Relaxed structures from a DFT study of the recoil ejection of F from the surface of Si0.5Ge0.5(100)-(2×1), with one H on each dimer atom, then modified (added HF: 1.6 per nm²)

They can include metastable forms, forms that only their symmetry keeps from distorting, and reference structures, such as a clean host or a free molecule. Many lattices were held, and may come from another functional. Learned potentials proposed many of the starting structures, and made any amorphous part.

A slab (2 F, 28 Ge, 26 H and 28 Si atoms), relaxed in r2SCAN with the first 32 atoms held:
84
Lattice="11.0667 0 0 0 11.0667 0 0 0 24.6" pbc="T T F"
H 3.598 0.842 2.015
H 9.121 0.841 2.006
H 4.704 1.916 2.021
H 10.257 1.954 2.036
H 0.807 3.582 2.037
H 6.372 3.599 2.017
H 1.93 4.685 2.029
H 7.483 4.721 2.046
H 9.133 6.326 2.044
H 3.584 6.371 2
H 4.724 7.489 2.036
H 10.237 7.505 2.044
H 0.831 9.102 2.049
H 6.342 9.119 2.042
H 1.928 10.234 2.017
H 7.467 10.225 2.018
Ge 2.767 0 2.959
Ge 8.3 0 2.959
Si 0 2.767 2.959
Ge 5.533 2.767 2.959
Ge 2.767 5.533 2.959
Si 8.3 5.533 2.959
Si 0 8.3 2.959
Si 5.533 8.3 2.959
Si 1.383 1.383 4.343
Ge 6.917 1.383 4.343
Si 4.15 4.15 4.343
Ge 9.683 4.15 4.343
Si 1.383 6.917 4.343
Si 6.917 6.917 4.343
Ge 4.15 9.683 4.343
Ge 9.683 9.683 4.343
Si 2.727 2.789 5.673
Si 0.051 5.528 5.701
Ge 5.541 5.517 5.718
Si 8.278 8.29 5.683
Si 5.533 11.048 5.72
Ge 0.015 0.044 5.765
Ge 8.311 2.75 5.786
Ge 2.748 8.301 5.75
Ge 4.085 1.351 7.038
Ge 9.696 6.925 7.033
Si 1.367 4.124 7.091
Si 6.906 4.143 7.104
Si 1.425 9.739 7.112
Ge 6.915 9.659 7.126
Si 9.71 1.403 7.185
Ge 4.166 6.917 7.181
Ge 5.486 2.734 8.434
Si 8.276 5.543 8.362
Ge 0.035 8.377 8.442
Si 0.009 2.783 8.507
Ge 2.735 5.485 8.549
Si 2.757 11.064 8.515
Si 5.576 8.275 8.579
Ge 8.349 11.051 8.572
Si 1.357 1.374 9.847
Ge 9.638 4.238 9.839
Si 6.997 6.835 9.846
Si 4.147 9.672 9.844
Ge 6.898 1.43 9.927
Ge 1.325 6.938 9.925
Si 9.738 9.638 9.93
Ge 4.193 4.115 9.965
Si 6.066 5.084 11.116
Si 10.534 6.045 11.125
Ge 8.805 7.774 11.132
Si 10.964 0.113 11.193
Ge 7.789 3.337 11.168
Si 5.591 10.952 11.163
Ge 2.548 2.887 11.275
Ge 2.913 8.197 11.266
H 1.51 3.963 11.671
H 9.994 1.069 11.799
H 3.921 7.183 11.849
F 6.588 9.923 11.901
H 0.646 10.544 12.307
F 4.825 0.596 12.382
H 2.252 8.93 12.443
H 5.748 5.478 12.516
H 10.853 5.65 12.526
H 3.067 2.258 12.57
H 8.196 2.989 12.614
H 8.413 8.09 12.585
